Relaxed structures: amorphous SiO2/HfO2 with an oxide layer of 50% Dy and 50% Zr

Each slab has the added oxide between SiO2 below and HfO2 above. Learned potentials melted, quenched and relaxed it. DFT then relaxed only its middle, for up to 12 steps.

A slab (Dy4Hf24O110Si24Zr4), relaxed in r2SCAN:
166
Lattice="10.5 0 0 0 10.5 0 0 0 29" pbc="T T F"
O 7.008 1.477 5.203
O 7.602 4.289 5.236
O 7.91 9.407 5.288
O 3.692 1.853 5.403
O 3.615 4.779 5.504
O 8.846 6.849 5.462
O 2.352 7.379 5.579
O 5.194 10.15 5.607
O 0.074 8.82 5.812
Si 6.789 10.482 5.848
O 2.514 9.981 5.905
Si 7.038 2.917 5.973
Si 9.007 8.393 6.014
Si 7.943 5.652 6.109
Si 3.836 0.393 6.157
Si 3.943 3.288 6.158
Si 2.973 6.073 6.326
Si 1.629 8.667 6.3
O 6.534 6.389 6.421
O 5.534 3.272 6.514
O 8.116 2.613 7.139
O 1.665 5.462 7.077
O 4.109 6.675 7.332
O 2.869 3.189 7.388
O 8.678 5.124 7.473
O 6.96 10.434 7.468
O 8.649 8.45 7.613
O 0.127 3.354 7.691
O 3.984 0.674 7.763
Si 5.672 6.67 7.752
Si 1.584 4.051 7.856
O 1.655 8.47 7.926
Si 9.042 3.619 7.987
O 6.181 8.06 8.448
Si 7.398 9.168 8.389
O 5.913 5.393 8.72
Si 3.614 0.452 9.346
O 8.236 3.664 9.408
O 1.794 4.486 9.439
Si 1.653 8.561 9.506
O 2.535 1.601 9.794
Si 6.878 4.558 9.755
O 2.869 9.557 9.805
O 8.053 9.604 9.81
O 1.931 7.093 10.113
O 0.232 9.117 10.074
O 4.905 0.463 10.283
O 10.184 5.684 10.286
O 5.817 3.537 10.388
Si 1.303 5.642 10.462
O 7.496 5.665 10.774
Si 9.279 9.147 10.786
Si 2.32 2.098 11.328
Si 8.972 6.091 11.276
O 8.906 7.699 11.38
O 0.804 2.613 11.586
O 3.417 3.314 11.61
Si 5.032 3.388 11.79
O 1.67 5.463 12.041
O 9.492 10.18 12.052
Zr 4.957 10.364 12.235
O 2.731 0.912 12.408
O 4.807 8.421 12.375
O 5.508 2.069 12.582
O 6.922 10.207 12.571
O 9.258 5.4 12.721
O 5.562 4.609 12.752
Si 8.307 0.291 13.037
O 8.427 1.923 12.998
Zr 10.296 2.852 13.316
Dy 5.303 6.718 13.489
Si 1.989 5.189 13.603
O 10.037 8.117 13.902
O 1.723 3.644 13.964
Dy 0.947 9.706 13.959
Dy 6.724 3.122 14.125
O 4.454 0.202 14.241
O 0.505 1.342 14.151
O 3.374 5.798 14.167
Dy 2.99 1.853 14.547
Zr 9.408 6.462 14.481
O 2.688 8.557 14.601
O 8.625 10.305 14.582
O 1.004 5.967 14.671
O 7.295 6.697 14.736
O 9.025 3.859 14.875
O 4.785 2.897 15.202
O 4.804 7.466 15.617
O 6.98 1.501 15.67
Hf 2.537 6.978 15.803
Hf 4.271 9.571 15.788
Si 7.672 0.068 15.893
O 2.101 0.163 15.866
O 6.537 9.332 16
O 6.962 4.191 16.429
Si 8.606 4.265 16.408
O 9.213 5.797 16.545
Hf 6.635 7.365 16.564
O 0.617 7.923 16.574
Hf 5.626 2.592 17.006
O 4.721 0.613 17.129
O 8.525 0.044 17.241
O 3.156 8.575 17.265
O 2.977 6.031 17.549
Hf 1.358 9.694 17.499
O 9.173 3.413 17.636
O 4.045 3.472 17.763
O 8.197 7.661 17.9
Hf 10.238 6.965 18.275
O 5.647 7.315 18.387
O 0.769 5.27 18.48
O 2.671 0.248 18.625
O 0.165 0.264 18.738
O 6.479 1.718 18.733
Hf 2.781 4.404 18.855
O 1.295 8.048 19.028
Hf 3.33 7.542 19.097
Hf 4.763 0.5 19.183
Zr 8.273 0.514 19.18
O 1.255 3.022 19.285
Hf 9.915 3.969 19.368
O 6.511 9.788 19.396
Hf 7.2 7.976 19.625
O 9.163 5.842 19.82
Hf 1.534 1.169 19.876
O 3.703 2.048 20.022
O 9.248 2.158 20.022
O 3.72 5.758 19.977
O 4.064 9.188 19.988
O 8.894 9.155 19.967
O 2.514 0.513 21.608
O 7.764 0.496 21.608
O 2.515 4.007 21.602
O 7.764 3.997 21.602
O 2.514 7.515 21.605
O 7.764 7.5 21.606
O 5.043 0.504 21.801
O 10.293 0.506 21.804
O 5.043 4.004 21.798
O 10.293 4.004 21.804
O 5.043 7.507 21.8
O 10.291 7.509 21.805
Hf 3.928 2.255 22.087
Hf 9.179 2.254 22.089
Hf 3.931 5.756 22.083
Hf 9.181 5.753 22.089
Hf 3.927 9.256 22.09
Hf 9.177 9.256 22.092
Hf 1.264 0.509 23.195
Hf 6.513 0.499 23.192
Hf 1.269 4.007 23.19
Hf 6.516 3.999 23.188
Hf 1.266 7.51 23.192
Hf 6.514 7.5 23.191
O 7.808 2.248 23.561
O 0.118 2.259 23.62
O 2.562 2.262 23.564
O 5.367 2.252 23.615
O 7.813 5.744 23.561
O 0.124 5.758 23.615
O 2.564 5.759 23.556
O 5.371 5.753 23.612
O 7.808 9.245 23.566
O 0.117 9.261 23.621
O 2.559 9.261 23.565
O 5.366 9.252 23.619

A slab (Dy4Hf24O110Si24Zr4), relaxed in r2SCAN:
166
Lattice="10.5 0 0 0 10.5 0 0 0 29" pbc="T T F"
O 0.666 5.363 5.071
O 9.705 2.914 5.152
O 2.442 7.147 5.44
O 4.953 0.424 5.511
O 10.183 0.298 5.579
O 7.594 1.298 5.59
O 0.193 8.203 5.677
O 2.316 9.972 5.677
Si 9.18 1.547 5.929
Si 10.303 4.247 5.886
O 4.221 5.457 5.919
Si 0.956 6.766 5.894
O 5.508 2.968 6.046
O 4.506 8.368 6.139
Si 0.749 9.684 6.143
Si 6.073 1.426 6.193
O 6.653 5.391 6.184
Si 3.874 9.891 6.214
O 9.153 5.271 6.345
Si 3.725 6.947 6.376
Si 5.353 4.503 6.563
O 0.578 3.699 7.207
Si 7.882 5.614 7.189
O 9.308 1.839 7.527
O 0.909 6.389 7.493
O 6.154 0.969 7.759
O 7.91 7.113 7.84
O 0.769 9.697 7.776
O 3.804 10.355 7.778
O 3.369 6.848 7.972
O 5.13 4.514 8.184
Si 10.492 2.656 8.303
O 7.689 4.542 8.411
Si 4.909 0.551 8.728
O 1.204 1.643 8.681
Si 2.011 6.292 8.679
Si 0.775 0.134 9.076
Si 6.331 4.682 9.26
Si 7.433 7.363 9.348
O 4.337 1.948 9.384
O 2.314 4.998 9.617
O 1.422 7.371 9.748
O 9.794 0.009 9.759
O 10.002 3.159 9.776
O 5.345 9.916 9.762
O 6.418 6.256 9.861
O 8.269 8.353 10.149
O 1.832 9.97 10.113
O 6.353 3.512 10.299
Si 5.017 2.666 10.681
Si 1.394 8.56 10.811
Si 9.107 9.61 10.948
O 2.089 2.808 11.015
Si 2.604 4.348 11.111
O 4.205 3.952 11.348
Si 9.832 2.831 11.419
O 10.42 8.735 11.521
O 5.435 1.434 11.595
O 8.321 2.514 11.762
Dy 4.567 9.846 11.774
O 8.042 10.265 11.858
O 2.472 8.342 11.986
O 0.269 1.558 12.083
Si 1.88 1.85 12.349
O 10.281 4.112 12.301
O 2.252 5.219 12.435
O 5.465 8.057 12.521
O 2.884 0.621 12.672
Zr 7.069 1.502 12.957
O 2.138 2.866 13.585
O 5.975 2.929 13.748
O 5.771 10.484 13.789
Zr 1.746 8.349 13.871
Zr 0.815 4.555 13.97
Si 5.106 7.736 14.038
Dy 4.207 4.15 14.064
O 4.961 6.161 14.269
O 8.39 0.721 14.377
O 0.847 9.919 14.381
O 3.67 8.593 14.48
O 0.523 6.886 14.608
Dy 4.039 0.429 14.961
Hf 10.28 0.951 15.218
O 0.108 2.963 15.227
O 6.232 8.105 15.194
O 2.202 4.655 15.406
O 8.919 8.426 15.427
Zr 7.373 9.839 15.599
O 3.784 2.452 15.822
O 8.998 5.744 15.771
Si 9.838 7.159 15.808
Dy 6.794 6.02 15.964
O 5.375 4.435 16.078
O 5.689 0.268 16.391
O 1.574 1.035 16.404
O 9.06 0.484 16.671
Hf 1.666 3.18 16.719
Si 4.645 3.319 16.92
O 10.407 7.169 17.333
O 3.391 3.935 17.802
O 7.749 4.152 17.806
O 7.457 6.784 17.83
O 0.301 4.259 17.851
O 5.5 2.513 18.011
O 7.268 9.438 17.953
O 3.714 9.457 17.961
Hf 9.133 5.586 18.145
O 0.302 9.788 18.346
Hf 2.126 0.194 18.399
Hf 5.497 0.296 18.428
Hf 8.874 0.212 18.65
O 1.62 2.139 18.683
O 3.828 1.163 19.299
O 7.108 1.166 19.263
O 9.405 1.958 19.387
Hf 7.356 3.154 19.449
O 2.056 7.149 19.406
O 5.399 7.031 19.499
Hf 7.187 7.959 19.491
Hf 0.353 8.132 19.566
Hf 3.781 8.117 19.644
Hf 3.804 3.132 19.671
Hf 0.331 3.319 19.68
O 9.174 6.966 19.67
O 9.055 4.397 20.043
O 5.58 4 20.124
O 8.974 9.416 20.144
O 5.564 9.502 20.058
O 2.083 9.61 20.144
O 2.135 4.17 20.21
O 0.316 3.036 21.773
O 3.819 3.034 21.768
O 7.317 3.038 21.768
O 0.325 8.287 21.755
O 3.819 8.285 21.766
O 7.318 8.287 21.759
O 0.322 0.316 21.952
O 3.823 0.312 21.965
O 7.32 0.315 21.959
O 0.324 5.561 21.957
O 3.822 5.561 21.958
O 7.322 5.565 21.956
Hf 5.572 4.447 22.247
Hf 2.071 9.698 22.244
Hf 5.572 9.699 22.249
Hf 9.071 9.702 22.238
Hf 2.072 4.446 22.252
Hf 9.07 4.449 22.253
Hf 0.324 7.038 23.341
Hf 3.823 7.032 23.349
Hf 7.323 7.037 23.344
Hf 0.321 1.781 23.353
Hf 3.822 1.784 23.354
Hf 7.322 1.786 23.352
O 2.071 3.078 23.728
O 5.569 3.078 23.723
O 9.065 3.082 23.73
O 2.066 8.33 23.719
O 5.575 8.327 23.721
O 9.073 8.333 23.709
O 2.068 0.636 23.772
O 5.574 0.636 23.78
O 9.074 0.638 23.769
O 2.074 5.888 23.773
O 5.573 5.886 23.772
O 9.073 5.892 23.771

A slab (Dy4Hf24O110Si24Zr4), relaxed in r2SCAN:
166
Lattice="10.5 0 0 0 10.5 0 0 0 30" pbc="T T F"
O 9.567 7.525 5.509
O 6.724 8.22 5.488
O 1.742 6.793 5.965
O 4.538 7.1 6.009
Si 8.147 7.855 6.277
Si 5.357 8.448 6.426
Si 0.199 6.823 6.487
O 7.968 3.675 6.658
O 10.166 5.298 6.737
Si 3.17 6.574 6.737
O 4.016 9.436 6.768
O 5.403 3.307 6.938
O 6.979 1.038 6.95
O 3.407 5.007 6.989
O 7.877 6.436 7.122
O 8.493 9.266 7.059
Si 6.842 2.643 7.286
Si 8.683 5.002 7.343
O 6.141 8.973 7.783
Si 7.304 10.127 7.771
Si 4.506 4.257 7.904
O 0.11 7.643 7.889
O 3.148 7.397 8.142
Si 3.329 9.028 8.217
O 1.824 9.548 8.466
O 5.345 5.358 8.818
O 6.963 2.756 8.896
O 3.683 3.305 8.916
O 8.854 4.557 8.916
Si 0.592 8.653 9.053
O 7.638 0.006 9.297
O 9.391 1.949 9.543
O 4.172 9.455 9.532
O 10.077 9.801 9.536
Si 8.338 3.202 9.684
Si 9.034 0.414 9.988
Dy 1.541 5.086 10.216
O 0.747 7.609 10.282
Si 4.865 5.547 10.413
O 3.334 5.989 10.506
Si 3.836 2.897 10.552
O 4.362 1.335 10.717
O 2.348 3.268 11.04
O 4.979 4.008 11.034
Si 4.266 10.212 10.966
O 5.773 6.681 11.098
O 8.292 3.624 11.251
O 7.852 8.214 11.421
O 8.865 0.51 11.555
O 10.374 5.346 11.558
O 5.489 9.418 11.713
Si 6.346 8.001 11.877
O 2.975 9.958 11.92
Dy 9.798 7.607 12.023
Si 9.14 4.592 12.266
O 8.257 5.832 12.82
O 0.647 9.039 12.84
Si 8.464 0.638 13.084
Si 2.192 9.13 13.064
O 2.975 7.621 13.215
O 7.062 1.401 13.308
O 4.045 2.588 13.348
O 2.669 4.885 13.541
O 6.122 7.615 13.508
O 9.639 3.827 13.587
O 8.461 9.633 13.664
O 9.663 1.325 13.902
Si 2.848 3.351 14.091
Si 2.414 6.367 14.131
O 1.406 2.625 14.195
Zr 5.753 2.351 14.424
O 0.845 6.613 14.405
Si 10.316 2.66 14.458
Zr 7.185 6.071 14.53
O 2.608 9.667 14.578
O 6.292 4.317 14.704
O 8.96 7.585 15.008
Dy 4.602 8.481 15.082
Si 8.915 9.207 15.158
O 3.39 6.516 15.465
O 4.821 0.983 15.602
O 3.434 3.412 15.655
O 10.278 9.886 15.717
O 8.626 5.179 15.788
O 9.931 2.808 16.062
Hf 10.283 6.39 16.123
O 7.641 9.645 16.083
O 7.11 2.126 16.232
O 6.334 7.108 16.176
Hf 1.665 9.861 16.421
O 1.162 4.915 16.483
O 1.956 1.41 16.912
O 3.546 9.022 16.898
Hf 8.049 3.715 17.023
Zr 3.201 5.034 16.995
O 0.689 7.913 17.104
Hf 3.967 1.817 17.204
Zr 7.392 0.491 17.476
Si 6.985 6.878 17.682
Hf 0.605 3.1 17.787
O 4.63 3.662 17.761
O 6.819 5.181 17.923
O 8.626 6.978 17.892
O 5.497 0.45 18.16
O 9.573 4.373 18.291
O 8.385 2.041 18.473
O 9.099 10.028 18.533
O 2.055 4.167 18.6
O 3.907 6.076 18.568
O 1.706 9.874 18.554
O 6.087 7.693 18.725
Dy 3.919 8.325 18.883
Hf 0.066 8.566 18.958
O 3.474 1.651 19.265
O 0.448 1.91 19.476
Hf 5.453 4.591 19.511
O 1.901 7.453 19.579
O 5.926 2.746 19.878
Hf 9.027 5.645 19.948
Hf 9.118 0.852 20.037
Hf 1.983 0.639 20.073
Hf 2.093 5.585 20.117
Hf 5.355 0.944 20.166
O 9.756 7.389 20.221
O 7.221 0.131 20.4
O 0.261 4.819 20.613
O 7.241 4.948 20.551
O 0.178 10.038 20.613
O 3.769 9.963 20.574
O 3.784 4.656 20.677
O 1.974 0.745 22.26
O 5.486 0.746 22.257
O 8.979 0.752 22.257
O 1.982 5.994 22.252
O 5.477 5.997 22.254
O 8.978 5.999 22.252
O 1.98 3.465 22.448
O 5.479 3.467 22.444
O 1.977 8.717 22.449
O 8.978 8.722 22.448
O 8.979 3.472 22.452
O 5.478 8.719 22.454
Hf 0.23 4.584 22.735
Hf 3.729 4.583 22.735
Hf 7.228 4.586 22.735
Hf 0.228 9.837 22.741
Hf 3.728 9.831 22.74
Hf 7.228 9.837 22.742
Hf 1.978 1.998 23.843
Hf 5.479 2 23.839
Hf 8.978 1.999 23.843
Hf 1.977 7.245 23.838
Hf 5.477 7.246 23.841
Hf 8.977 7.249 23.837
O 0.226 0.704 24.218
O 3.73 0.703 24.209
O 7.232 0.705 24.217
O 0.23 5.953 24.206
O 3.728 5.95 24.21
O 7.227 5.954 24.209
O 0.229 3.147 24.266
O 3.729 3.145 24.265
O 7.226 3.148 24.264
O 0.226 8.394 24.265
O 3.725 8.393 24.268
O 7.228 8.395 24.267

A slab (Dy4Hf24O110Si24Zr4), relaxed in r2SCAN:
166
Lattice="10.5 0 0 0 10.5 0 0 0 29" pbc="T T F"
O 8.241 4.316 5.097
O 5.349 4.508 5.229
O 0.232 5.026 5.216
O 10.277 2.437 5.618
O 2.716 5.594 5.63
O 0.695 7.567 5.686
Si 9.689 3.949 5.802
Si 6.854 4.629 5.911
O 0.072 10.287 5.865
Si 1.188 6.043 6.033
O 2.595 9.152 6.045
O 8.18 1.117 6.058
Si 3.985 4.705 6.155
O 5.634 1.477 6.278
Si 9.772 1.103 6.416
O 3.477 3.138 6.393
O 6.851 6.189 6.421
Si 0.996 9.025 6.353
O 5.046 8.304 6.858
Si 7.044 1.832 6.973
Si 4.295 1.884 7.09
O 6.988 3.467 7.063
Si 3.743 9.258 7.194
O 3.729 0.395 7.408
O 9.613 4.097 7.429
O 4.532 5.652 7.405
Si 5.669 6.847 7.36
O 0.929 5.877 7.644
O 0.747 9.041 7.964
O 9.845 1.242 8.068
O 7.288 1.22 8.469
O 4.702 2.615 8.475
Si 10.188 5.199 8.468
O 3.22 8.6 8.587
O 8.946 6.193 8.752
O 6.398 7.083 8.785
O 8.386 9.182 8.947
Si 8.66 0.42 8.999
Si 1.72 8.622 9.235
Si 7.959 7.512 9.25
O 0.283 4.49 9.744
Si 4.171 2.651 9.997
O 2.876 3.638 10.184
O 1.788 7.265 10.188
O 1.154 9.755 10.247
O 9.096 0.929 10.492
O 3.835 1.15 10.518
O 5.474 3.163 10.788
Si 1.397 3.981 10.782
O 7.895 7.393 10.86
O 0.803 2.544 11.244
Si 10.045 1.59 11.655
O 7.075 4.975 11.803
O 1.467 5.264 11.829
Si 1.736 6.888 11.802
Si 1.222 9.663 11.87
Si 3.998 0.402 11.95
Si 5.831 3.992 12.099
O 2.8 9.844 12.139
Si 7.487 6.516 12.158
O 5.406 10.255 12.301
O 0.78 8.154 12.354
O 0.246 0.32 12.451
O 4.568 4.874 12.535
O 9.22 2.462 12.73
O 2.966 7.113 12.868
O 6.225 7.244 12.948
O 3.701 1.57 13.1
O 8.718 6.437 13.156
O 6.052 2.934 13.353
Zr 4.577 6.356 13.815
Si 4.854 2.145 14.111
Dy 6.248 9.422 14.054
O 0.928 3.413 14.296
O 0.55 6.291 14.433
O 8.381 8.74 14.441
O 8.202 1.073 14.745
Zr 9.338 2.694 14.68
O 1.986 10.011 14.751
Si 1.216 4.902 14.927
O 5.42 0.928 15.03
Hf 9.122 6.904 15.002
O 3.872 2.948 15.121
O 2.801 5.417 15.091
O 4.681 8.081 15.067
Dy 2.076 1.478 15.22
O 8.621 4.566 15.179
Dy 2.106 8.057 15.162
O 5.529 5.07 15.316
Hf 8.984 10.095 15.776
O 10.449 1.26 15.986
O 10.413 8.329 16.067
O 7.443 6.821 16.263
O 0.589 4.677 16.387
Hf 7.142 4.816 16.445
O 7.052 9.911 16.535
Zr 3.975 4.459 16.564
O 7.147 2.793 16.967
Zr 5.854 1.162 17.106
Dy 5.616 8.111 17.178
O 2.286 1.365 17.5
O 2.378 8.15 17.473
O 4.602 6.175 17.59
O 4.628 10.075 17.612
O 4.598 2.834 17.675
O 9.565 2.995 17.8
O 9.584 6.407 17.804
O 9.437 10.018 17.793
O 2.526 4.591 17.975
Hf 0.344 1.27 18.127
Hf 0.404 8.159 18.098
Hf 0.409 4.678 18.32
O 7.202 4.863 18.534
O 6.955 1.071 18.922
O 7.055 8.162 18.944
O 1.164 9.956 18.937
Hf 3.169 9.901 19.001
Hf 8.077 2.92 19.053
O 1.235 6.474 19.085
O 1.145 2.888 19.192
Hf 3.154 2.876 19.207
Hf 3.238 6.347 19.155
Hf 8.228 6.483 19.261
Hf 8.097 9.911 19.301
O 9.388 1.197 19.743
O 4.059 8.17 19.665
O 3.965 1.106 19.772
O 4.102 4.626 19.845
O 9.383 4.662 19.797
O 9.496 8.213 19.752
O 2.94 2.912 21.395
O 8.19 2.906 21.395
O 2.939 6.407 21.395
O 8.189 6.41 21.395
O 2.938 9.906 21.393
O 8.188 9.908 21.396
O 0.22 2.907 21.591
O 5.468 2.907 21.593
O 0.217 6.403 21.592
O 5.468 6.409 21.59
O 0.215 9.906 21.591
O 5.469 9.908 21.592
Hf 4.356 1.157 21.876
Hf 9.604 1.157 21.877
Hf 4.354 4.658 21.878
Hf 9.604 4.655 21.878
Hf 4.354 8.158 21.877
Hf 9.603 8.154 21.877
Hf 1.692 2.906 22.981
Hf 6.942 2.907 22.982
Hf 1.692 6.404 22.981
Hf 6.94 6.408 22.98
Hf 1.69 9.905 22.978
Hf 6.942 9.907 22.982
O 2.988 1.159 23.346
O 8.236 4.658 23.35
O 0.547 1.157 23.404
O 5.796 1.157 23.407
O 8.239 1.16 23.353
O 0.545 4.655 23.408
O 2.988 4.66 23.353
O 5.795 4.659 23.405
O 0.547 8.155 23.401
O 2.989 8.157 23.352
O 5.797 8.16 23.404
O 8.239 8.157 23.353

A slab (Dy4Hf24O110Si24Zr4), relaxed in r2SCAN:
166
Lattice="10.5 0 0 0 10.5 0 0 0 29" pbc="T T F"
O 6.974 1.133 5.078
O 1.548 0.157 5.303
O 4.211 0.313 5.259
O 9.504 0.503 5.268
O 8.792 3.213 5.268
Si 8.408 1.641 5.667
O 10.424 8.464 5.796
Si 5.689 0.572 5.929
O 9.564 5.928 5.916
Si 2.854 0.858 5.975
O 3.076 2.492 6.05
Si 0.152 10.073 5.962
Si 8.686 4.574 6.213
O 7.142 5.053 6.195
O 6.045 9.573 6.423
Si 9.586 7.378 6.693
O 4.683 4.481 6.812
O 8.088 7.968 6.793
O 5.433 1.809 6.966
Si 4.251 2.934 7.111
O 8.391 1.663 7.302
Si 5.97 5.375 7.259
O 5.741 6.997 7.338
Si 6.633 8.383 7.336
O 2.651 0.529 7.585
O 0.504 2.255 7.64
O 0.215 10.229 7.597
O 9.149 4.119 7.707
Si 9.465 2.589 8.104
Si 1.196 0.878 8.219
O 10.138 7.206 8.227
O 3.826 2.789 8.651
O 6.43 4.784 8.695
O 6.766 9.087 8.778
O 9.3 2.394 9.671
Si 0.234 7.472 9.692
O 0.97 0.931 9.845
O 1.515 8.511 9.799
O 5.542 6.899 9.912
Si 5.848 8.493 10.047
O 2.791 4.395 10.062
Si 6.21 5.456 10.141
Si 3.988 3.324 10.207
O 0.747 6.039 10.249
O 4.333 9.097 10.17
O 9.44 7.868 10.604
Si 10.399 1.844 10.732
Si 2.891 8.488 10.739
O 5.215 4.354 10.844
Si 2.165 5.617 10.881
O 7.594 5.836 10.915
O 3.155 6.901 10.92
O 6.96 8.486 11.282
O 4.016 2.193 11.384
Si 8.149 7.304 11.403
O 0.681 3.009 11.481
O 9.383 1.167 11.855
O 2.538 9.223 12.118
O 5.806 0.318 12.434
O 2.108 5.144 12.392
Si 4.692 1.384 12.748
O 8.811 3.732 12.989
O 8.408 7.284 12.973
Si 8.993 2.12 13.161
Zr 0.715 3.909 13.292
Dy 4.14 4.745 13.437
Dy 7.545 9.567 13.502
O 3.472 0.63 13.666
Si 2.994 9.524 13.675
O 5.06 2.601 13.822
O 7.772 1.387 13.929
O 5.855 6.23 13.858
O 4.237 8.55 13.996
O 10.361 2.08 14.066
O 2.381 3.275 14.116
O 10.314 5.582 14.057
Zr 8.231 5.549 14.254
O 3.121 6.259 14.498
O 9.475 9.29 14.628
Si 5.308 7.535 14.725
O 1.73 9.334 14.658
Dy 0.353 7.519 15.025
O 6.552 8.512 14.981
O 7.3 4.183 15.31
Dy 0.019 0.421 15.516
Hf 6.978 2.318 15.621
Zr 3.476 2.381 15.564
O 4.038 4.341 15.739
O 8.841 6.612 15.906
Si 3.362 5.852 16.076
O 5.244 1.488 16.247
O 4.763 6.918 16.226
O 1.864 1.446 16.255
O 8.665 1.542 16.34
O 1.759 6.36 16.452
O 0.052 8.066 17.825
O 10.45 0.237 17.87
O 3.457 2.756 17.927
O 6.895 2.819 17.913
O 3.529 5.512 17.854
Zr 8.662 6.954 17.886
O 6.881 8.093 17.997
O 3.494 0.243 18.093
O 6.998 0.332 18.142
O 0.043 2.74 18.141
Hf 5.214 1.336 18.347
Hf 1.741 1.418 18.304
Hf 8.754 1.512 18.337
O 3.411 7.923 18.307
O 7.203 5.602 18.39
Hf 1.65 6.745 18.436
Hf 5.256 6.807 18.379
O 10.083 5.642 18.627
Hf 6.819 4.029 19.531
Hf 3.488 4.092 19.469
Hf 10.441 9.361 19.509
Hf 0.108 4.027 19.616
Hf 3.444 9.406 19.616
Hf 7.006 9.391 19.576
O 8.797 0.087 19.842
O 1.817 5.218 19.751
O 5.146 5.25 19.756
O 1.652 10.498 19.786
O 8.676 3.039 19.95
O 8.739 8.003 19.912
O 5.226 10.465 19.88
O 1.809 2.722 20.016
O 5.199 2.716 19.969
O 5.288 7.973 20.048
O 1.573 8.005 20.069
O 3.459 3.908 21.696
O 6.971 3.905 21.699
O 10.467 3.907 21.699
O 3.463 9.155 21.691
O 6.971 9.155 21.693
O 10.466 9.156 21.692
O 3.462 1.378 21.891
O 6.967 1.378 21.888
O 10.464 1.379 21.893
O 3.465 6.627 21.891
O 6.963 6.626 21.887
O 10.463 6.626 21.892
Hf 1.713 2.494 22.182
Hf 5.214 2.492 22.175
Hf 8.716 2.496 22.18
Hf 1.713 7.741 22.173
Hf 5.215 7.742 22.176
Hf 8.714 7.744 22.174
Hf 3.462 5.156 23.283
Hf 6.964 5.158 23.282
Hf 10.463 5.157 23.285
Hf 3.463 10.403 23.278
Hf 6.966 10.407 23.278
Hf 10.464 10.404 23.279
O 5.211 3.861 23.647
O 1.716 9.107 23.648
O 5.215 9.11 23.646
O 8.717 9.11 23.649
O 1.713 1.049 23.709
O 5.215 1.051 23.701
O 8.713 1.053 23.707
O 1.716 3.86 23.659
O 8.719 3.861 23.657
O 1.712 6.303 23.706
O 5.215 6.303 23.709
O 8.71 6.305 23.706
